Relaxed structures from a DFT study of the bcc W(110) / 7 S atoms per nm² / bcc W(110) junction

They can include metastable forms and reference structures, such as a clean host or a free molecule. Learned potentials proposed many of the starting structures, and made any amorphous part.

The stack (S4W80), relaxed in r2SCAN under constraints:
84
Lattice="7.7624 0 0 2.5875 7.3185 0 0 0 36" pbc="T T F"
W 3.881 0 6.5
W 1.294 0.915 6.5
W 6.469 1.83 6.5
W 3.881 2.744 6.5
W 1.294 3.659 6.5
W 6.469 4.574 6.5
W 3.881 5.489 6.5
W 9.056 6.404 6.5
W 0 0 8.741
W 5.175 0.915 8.741
W 2.587 1.83 8.741
W 7.762 2.744 8.741
W 5.175 3.659 8.741
W 2.587 4.574 8.741
W 7.762 5.489 8.741
W 5.175 6.404 8.741
W 1.29 0.915 10.984
W 6.473 1.83 10.984
W 3.882 2.747 10.99
W 9.056 3.665 10.988
W 6.47 4.576 10.99
W 3.88 5.487 10.99
W 9.057 6.398 10.988
W 6.468 7.316 10.99
W 5.181 0.892 13.2
W 2.582 1.852 13.2
W 7.754 2.749 13.225
W 5.176 3.662 13.225
W 5.175 6.401 13.225
W 2.597 7.314 13.225
W 2.583 4.586 13.253
W 7.768 5.477 13.253
W 3.841 0.067 15.366
W 1.311 0.908 15.394
W 6.453 1.837 15.395
W 3.923 2.677 15.366
W 1.306 3.628 15.494
W 6.442 4.604 15.504
W 3.909 5.459 15.504
W 9.046 6.435 15.493
S 7.34 3.096 17.241
S 3.083 3.846 17.241
S 7.268 6.217 17.241
S 3.012 6.967 17.241
W 1.306 3.628 18.988
W 6.443 4.604 18.978
W 3.909 5.459 18.978
W 9.046 6.435 18.988
W 3.841 0.067 19.116
W 1.312 0.907 19.087
W 6.453 1.837 19.087
W 3.924 2.678 19.116
W 2.584 4.586 21.228
W 7.769 5.477 21.228
W 5.182 0.892 21.282
W 2.583 1.852 21.282
W 7.755 2.749 21.257
W 5.177 3.662 21.256
W 5.176 6.401 21.256
W 2.598 7.314 21.257
W 1.291 0.915 23.497
W 6.475 1.83 23.497
W 3.884 2.747 23.49
W 1.295 3.665 23.493
W 6.472 4.576 23.491
W 3.881 5.487 23.491
W 9.058 6.398 23.493
W 6.47 7.316 23.491
W 0.002 0 25.74
W 5.177 0.915 25.74
W 2.589 1.83 25.74
W 7.764 2.745 25.74
W 5.177 3.66 25.74
W 2.589 4.574 25.74
W 7.764 5.489 25.74
W 5.177 6.404 25.74
W 3.883 0 27.98
W 1.296 0.915 27.98
W 6.471 1.83 27.98
W 3.883 2.745 27.98
W 1.296 3.66 27.98
W 6.471 4.574 27.98
W 3.883 5.489 27.98
W 9.058 6.404 27.98

One of the parted halves (SW37), relaxed in r2SCAN with the first 16 atoms held:
38
Lattice="7.7624 0 0 2.5875 7.3185 0 0 0 36" pbc="T T F"
W 3.881 0 6.5
W 1.294 0.915 6.5
W 6.469 1.83 6.5
W 3.881 2.744 6.5
W 1.294 3.659 6.5
W 6.469 4.574 6.5
W 3.881 5.489 6.5
W 9.056 6.404 6.5
W 0 0 8.741
W 5.175 0.915 8.741
W 2.587 1.83 8.741
W 7.762 2.744 8.741
W 5.175 3.659 8.741
W 2.587 4.574 8.741
W 7.762 5.489 8.741
W 5.175 6.404 8.741
W 3.881 0 10.976
W 1.297 0.925 10.981
W 6.457 1.818 10.984
W 3.888 2.755 10.992
W 1.293 3.659 10.957
W 6.462 4.564 10.992
W 3.892 5.501 10.984
W 9.053 6.394 10.981
W 0 0 13.217
W 5.156 0.915 13.216
W 2.584 1.818 13.217
W 7.737 2.772 13.206
W 2.612 4.548 13.207
W 7.766 5.502 13.217
W 5.194 6.405 13.215
W 5.175 3.66 13.261
W 9.053 3.659 15.238
W 1.218 0.929 15.284
W 6.53 1.847 15.3
W 3.819 5.474 15.299
W 9.132 6.39 15.285
S 5.176 3.661 15.983

One of the parted halves (S3W39), relaxed in r2SCAN with the first 16 atoms held:
42
Lattice="7.7624 0 0 2.5875 7.3185 0 0 0 36" pbc="T T F"
W 3.857 0.022 24.515
W 1.27 0.936 24.515
W 6.445 1.851 24.515
W 3.857 2.766 24.515
W 9.032 3.681 24.515
W 6.445 4.596 24.515
W 3.857 5.511 24.515
W 9.032 6.425 24.515
W 7.739 0.022 26.756
W 5.151 0.936 26.756
W 2.564 1.851 26.756
W 7.739 2.766 26.756
W 5.151 3.681 26.756
W 2.564 4.596 26.756
W 7.739 5.511 26.756
W 5.151 6.425 26.756
S 1.739 0.38 16.081
S 3.698 3.166 16.105
S 9.174 6.103 16.121
W 7.765 0.074 17.799
W 2.541 1.876 17.808
W 2.52 4.568 17.803
W 7.7 5.52 17.849
W 7.753 2.833 17.944
W 5.196 3.7 17.855
W 5.169 6.339 17.885
W 3.852 0.033 19.997
W 6.444 1.851 20.014
W 3.874 2.761 20.023
W 9.034 3.683 20.031
W 3.841 5.513 20.013
W 9.009 6.45 20.02
W 1.276 0.926 20.055
W 6.44 4.596 20.096
W 7.743 0.02 22.266
W 5.148 0.939 22.269
W 2.56 1.856 22.264
W 7.732 2.758 22.277
W 5.149 3.685 22.27
W 2.565 4.597 22.279
W 7.742 5.51 22.265
W 5.158 6.434 22.273

One of the parted halves (S2W37), relaxed in r2SCAN with the first 16 atoms held:
39
Lattice="7.7624 0 0 2.5875 7.3185 0 0 0 36" pbc="T T F"
W 3.881 0 6.5
W 1.294 0.915 6.5
W 6.469 1.83 6.5
W 3.881 2.744 6.5
W 1.294 3.659 6.5
W 6.469 4.574 6.5
W 3.881 5.489 6.5
W 9.056 6.404 6.5
W 0 0 8.741
W 5.175 0.915 8.741
W 2.587 1.83 8.741
W 7.762 2.744 8.741
W 5.175 3.659 8.741
W 2.587 4.574 8.741
W 7.762 5.489 8.741
W 5.175 6.404 8.741
W 3.883 0.003 10.978
W 1.299 0.92 10.977
W 6.45 1.813 10.988
W 3.89 2.751 10.995
W 9.051 3.653 10.955
W 6.457 4.568 10.99
W 3.889 5.498 10.989
W 9.052 6.391 10.981
W 7.759 0.012 13.231
W 5.177 0.906 13.245
W 2.621 1.826 13.22
W 7.749 2.763 13.168
W 2.614 4.542 13.202
W 7.756 5.486 13.2
W 5.19 6.431 13.221
W 5.173 3.676 13.299
W 8.948 3.603 15.213
W 1.239 0.923 15.296
W 3.85 5.458 15.28
W 9.14 6.275 15.295
W 6.556 1.91 15.372
S 5.21 3.694 15.98
S 7.269 0.377 17.1

One of the parted halves (S2W39), relaxed in r2SCAN with the first 16 atoms held:
41
Lattice="7.7624 0 0 2.5875 7.3185 0 0 0 36" pbc="T T F"
W 3.857 0.022 24.515
W 1.27 0.936 24.515
W 6.445 1.851 24.515
W 3.857 2.766 24.515
W 9.032 3.681 24.515
W 6.445 4.596 24.515
W 3.857 5.511 24.515
W 9.032 6.425 24.515
W 7.739 0.022 26.756
W 5.151 0.936 26.756
W 2.564 1.851 26.756
W 7.739 2.766 26.756
W 5.151 3.681 26.756
W 2.564 4.596 26.756
W 7.739 5.511 26.756
W 5.151 6.425 26.756
S 3.661 3.038 16.148
S 9.229 6.153 16.147
W 7.771 0.086 17.837
W 2.53 1.787 17.837
W 5.22 3.692 17.833
W 2.565 4.596 17.784
W 7.671 5.498 17.833
W 7.784 2.801 17.94
W 5.106 6.39 17.941
W 3.858 0.021 20.015
W 6.445 1.852 20.014
W 3.872 2.746 20.005
W 9.04 3.687 20.021
W 3.851 5.504 20.022
W 9.018 6.445 20.005
W 1.27 0.936 20.081
W 6.445 4.596 20.081
W 7.741 0.018 22.269
W 5.151 0.936 22.263
W 2.561 1.855 22.269
W 7.731 2.761 22.278
W 5.149 3.685 22.269
W 2.564 4.596 22.274
W 7.741 5.506 22.269
W 5.159 6.431 22.278

One of the parted halves (S3W39), relaxed in r2SCAN with the first 16 atoms held:
42
Lattice="7.7624 0 0 2.5875 7.3185 0 0 0 36" pbc="T T F"
W 3.881 0 6.5
W 1.294 0.915 6.5
W 6.469 1.83 6.5
W 3.881 2.744 6.5
W 1.294 3.659 6.5
W 6.469 4.574 6.5
W 3.881 5.489 6.5
W 9.056 6.404 6.5
W 0 0 8.741
W 5.175 0.915 8.741
W 2.587 1.83 8.741
W 7.762 2.744 8.741
W 5.175 3.659 8.741
W 2.587 4.574 8.741
W 7.762 5.489 8.741
W 5.175 6.404 8.741
W 3.88 0.001 10.98
W 1.298 0.918 10.995
W 6.474 1.825 10.986
W 3.871 2.746 10.986
W 9.048 3.657 10.981
W 6.458 4.565 10.986
W 3.874 5.493 10.98
W 9.054 6.397 10.977
W 5.145 0.95 13.219
W 7.752 2.738 13.243
W 5.183 3.675 13.203
W 2.606 4.562 13.249
W 7.795 5.504 13.188
W 5.197 6.399 13.205
W 2.588 7.307 13.23
W 2.563 1.85 13.257
W 3.864 0 15.32
W 1.282 0.78 15.363
W 6.418 1.795 15.445
W 6.481 4.667 15.362
W 3.84 5.419 15.441
W 8.993 6.431 15.4
W 8.965 3.663 15.471
S 5.014 3.446 16.716
S 8.194 2.085 17.154
S 2.182 5.115 17.17

One of the parted halves (SW37), relaxed in r2SCAN with the first 16 atoms held:
38
Lattice="7.7624 0 0 2.5875 7.3185 0 0 0 36" pbc="T T F"
W 3.857 0.022 24.515
W 1.27 0.936 24.515
W 6.445 1.851 24.515
W 3.857 2.766 24.515
W 9.032 3.681 24.515
W 6.445 4.596 24.515
W 3.857 5.511 24.515
W 9.032 6.425 24.515
W 7.739 0.022 26.756
W 5.151 0.936 26.756
W 2.564 1.851 26.756
W 7.739 2.766 26.756
W 5.151 3.681 26.756
W 2.564 4.596 26.756
W 7.739 5.511 26.756
W 5.151 6.425 26.756
S 1.277 0.939 17.272
W 7.774 2.818 17.954
W 5.166 3.757 17.969
W 2.561 4.588 18.018
W 7.726 5.433 17.97
W 5.122 6.373 17.954
W 3.867 0.038 20.038
W 1.271 0.936 19.997
W 6.439 1.833 20.038
W 3.869 2.764 20.04
W 9.049 3.648 20.049
W 6.446 4.595 20.039
W 3.842 5.542 20.046
W 9.025 6.426 20.039
W 7.752 0.025 22.263
W 5.152 0.936 22.278
W 2.551 1.847 22.263
W 7.724 2.759 22.272
W 5.14 3.681 22.273
W 2.564 4.595 22.299
W 7.75 5.51 22.274
W 5.166 6.431 22.271

One of the parted halves (S2W37), relaxed in r2SCAN with the first 16 atoms held:
39
Lattice="7.7624 0 0 2.5875 7.3185 0 0 0 36" pbc="T T F"
W 3.881 0 6.5
W 1.294 0.915 6.5
W 6.469 1.83 6.5
W 3.881 2.744 6.5
W 1.294 3.659 6.5
W 6.469 4.574 6.5
W 3.881 5.489 6.5
W 9.056 6.404 6.5
W 0 0 8.741
W 5.175 0.915 8.741
W 2.587 1.83 8.741
W 7.762 2.744 8.741
W 5.175 3.659 8.741
W 2.587 4.574 8.741
W 7.762 5.489 8.741
W 5.175 6.404 8.741
W 3.892 0.013 10.984
W 1.305 0.919 10.991
W 6.469 1.829 10.983
W 3.864 2.748 10.997
W 9.05 3.655 10.995
W 6.464 4.571 10.976
W 3.884 5.49 10.954
W 9.072 6.404 10.985
W 5.178 0.935 13.216
W 7.74 2.706 13.217
W 5.18 3.649 13.212
W 2.61 4.571 13.242
W 7.752 5.481 13.194
W 5.176 6.428 13.165
W 10.339 7.31 13.228
W 2.555 1.847 13.291
W 1.375 3.772 15.337
W 6.541 4.597 15.254
W 4.043 5.527 15.297
W 8.95 6.379 15.331
W 6.352 7.26 15.284
S 2.539 1.785 15.944
S 2.453 5.287 17.069

One of the parted halves (S2W39), relaxed in r2SCAN with the first 16 atoms held:
41
Lattice="7.7624 0 0 2.5875 7.3185 0 0 0 36" pbc="T T F"
W 3.857 0.022 24.515
W 1.27 0.936 24.515
W 6.445 1.851 24.515
W 3.857 2.766 24.515
W 9.032 3.681 24.515
W 6.445 4.596 24.515
W 3.857 5.511 24.515
W 9.032 6.425 24.515
W 7.739 0.022 26.756
W 5.151 0.936 26.756
W 2.564 1.851 26.756
W 7.739 2.766 26.756
W 5.151 3.681 26.756
W 2.564 4.596 26.756
W 7.739 5.511 26.756
W 5.151 6.425 26.756
S 3.594 3.319 16.135
S 4.177 0.062 16.56
W 2.638 1.814 17.787
W 5.237 3.701 17.845
W 2.534 4.666 17.842
W 0.025 0.07 17.922
W 7.816 2.82 17.931
W 7.756 5.542 17.87
W 5.087 6.393 17.901
W 1.267 0.914 20.035
W 6.444 1.87 20.009
W 3.871 2.737 19.991
W 9.04 3.666 20.022
W 6.453 4.607 20.042
W 9.009 6.453 20.025
W 3.834 0.019 20.052
W 3.834 5.481 20.061
W 7.743 0.024 22.28
W 5.155 0.944 22.266
W 2.561 1.858 22.276
W 7.739 2.762 22.267
W 5.155 3.684 22.279
W 2.571 4.596 22.272
W 7.743 5.503 22.274
W 5.162 6.433 22.272

One of the parted halves (SW37), relaxed in r2SCAN with the first 16 atoms held:
38
Lattice="7.7624 0 0 2.5875 7.3185 0 0 0 36" pbc="T T F"
W 3.881 0 6.5
W 1.294 0.915 6.5
W 6.469 1.83 6.5
W 3.881 2.744 6.5
W 1.294 3.659 6.5
W 6.469 4.574 6.5
W 3.881 5.489 6.5
W 9.056 6.404 6.5
W 0 0 8.741
W 5.175 0.915 8.741
W 2.587 1.83 8.741
W 7.762 2.744 8.741
W 5.175 3.659 8.741
W 2.587 4.574 8.741
W 7.762 5.489 8.741
W 5.175 6.404 8.741
W 3.896 0.006 10.984
W 1.307 0.918 10.992
W 6.469 1.829 10.978
W 3.868 2.741 10.993
W 9.041 3.653 10.984
W 6.457 4.574 10.982
W 3.881 5.489 10.956
W 9.067 6.403 10.982
W 7.753 0.001 13.217
W 5.183 0.932 13.218
W 7.754 2.727 13.218
W 5.185 3.658 13.216
W 2.603 4.541 13.208
W 7.762 5.489 13.217
W 5.159 6.436 13.209
W 2.587 1.829 13.259
W 3.88 5.488 15.238
W 1.326 3.711 15.302
W 6.482 4.651 15.287
W 9.042 6.327 15.286
W 6.437 7.266 15.302
S 2.587 1.829 15.985

One of the parted halves (S3W39), relaxed in r2SCAN with the first 16 atoms held:
42
Lattice="7.7624 0 0 2.5875 7.3185 0 0 0 36" pbc="T T F"
W 3.857 0.022 24.515
W 1.27 0.936 24.515
W 6.445 1.851 24.515
W 3.857 2.766 24.515
W 9.032 3.681 24.515
W 6.445 4.596 24.515
W 3.857 5.511 24.515
W 9.032 6.425 24.515
W 7.739 0.022 26.756
W 5.151 0.936 26.756
W 2.564 1.851 26.756
W 7.739 2.766 26.756
W 5.151 3.681 26.756
W 2.564 4.596 26.756
W 7.739 5.511 26.756
W 5.151 6.425 26.756
S 0.746 1.459 16.113
S 3.608 3.383 16.103
S 4.161 0.051 16.523
W 2.663 1.831 17.754
W 0.049 0.021 17.882
W 7.754 2.894 17.868
W 5.177 3.695 17.858
W 2.536 4.672 17.855
W 7.775 5.564 17.897
W 5.124 6.353 17.884
W 3.83 0.023 20.049
W 1.265 0.924 20.014
W 6.453 1.858 19.992
W 3.882 2.736 20.003
W 9.05 3.667 20.025
W 6.456 4.607 20.049
W 9.007 6.442 20.045
W 3.836 5.484 20.066
W 7.747 0.025 22.277
W 5.158 0.943 22.268
W 2.565 1.857 22.274
W 7.739 2.761 22.262
W 5.153 3.681 22.274
W 2.568 4.594 22.276
W 7.743 5.505 22.276
W 5.16 6.434 22.27

One of the parted halves (S3W39), relaxed in r2SCAN with the first 16 atoms held:
42
Lattice="7.7624 0 0 2.5875 7.3185 0 0 0 36" pbc="T T F"
W 3.881 0 6.5
W 1.294 0.915 6.5
W 6.469 1.83 6.5
W 3.881 2.744 6.5
W 1.294 3.659 6.5
W 6.469 4.574 6.5
W 3.881 5.489 6.5
W 9.056 6.404 6.5
W 0 0 8.741
W 5.175 0.915 8.741
W 2.587 1.83 8.741
W 7.762 2.744 8.741
W 5.175 3.659 8.741
W 2.587 4.574 8.741
W 7.762 5.489 8.741
W 5.175 6.404 8.741
W 1.301 0.924 10.984
W 6.473 1.827 10.99
W 3.878 2.746 10.988
W 9.053 3.664 10.992
W 6.462 4.565 10.979
W 3.88 5.493 10.987
W 9.058 6.405 10.977
W 6.472 7.317 10.992
W 7.747 0.002 13.243
W 5.152 0.939 13.237
W 7.769 2.734 13.201
W 5.175 3.658 13.242
W 2.605 4.568 13.234
W 7.765 5.491 13.226
W 5.171 6.404 13.161
W 2.583 1.841 13.26
W 6.483 4.64 15.313
W 3.843 0.008 15.408
W 1.311 0.829 15.373
W 9.034 3.683 15.449
W 3.926 5.508 15.403
W 6.494 1.88 15.458
W 9.014 6.376 15.455
S 5.315 0.592 17.137
S 8.229 2.19 17.176
S 2.429 4.973 17.152

One of the parted halves (SW37), relaxed in r2SCAN with the first 16 atoms held:
38
Lattice="7.7624 0 0 2.5875 7.3185 0 0 0 36" pbc="T T F"
W 3.857 0.022 24.515
W 1.27 0.936 24.515
W 6.445 1.851 24.515
W 3.857 2.766 24.515
W 9.032 3.681 24.515
W 6.445 4.596 24.515
W 3.857 5.511 24.515
W 9.032 6.425 24.515
W 7.739 0.022 26.756
W 5.151 0.936 26.756
W 2.564 1.851 26.756
W 7.739 2.766 26.756
W 5.151 3.681 26.756
W 2.564 4.596 26.756
W 7.739 5.511 26.756
W 5.151 6.425 26.756
S 3.828 2.749 16.239
W 2.52 1.821 17.898
W 0.074 0.09 18.013
W 7.722 2.705 17.985
W 5.146 3.678 17.958
W 5.09 6.431 17.984
W 3.842 0.013 20.024
W 6.433 1.85 20.016
W 3.863 2.769 20.036
W 9.021 3.669 20.026
W 6.494 4.63 20.029
W 3.854 5.498 20.014
W 1.254 0.924 20.086
W 9.039 6.429 20.07
W 7.73 0.014 22.271
W 5.142 0.941 22.281
W 2.567 1.853 22.295
W 7.739 2.767 22.255
W 5.165 3.69 22.269
W 2.566 4.585 22.28
W 7.744 5.514 22.278
W 5.153 6.425 22.256
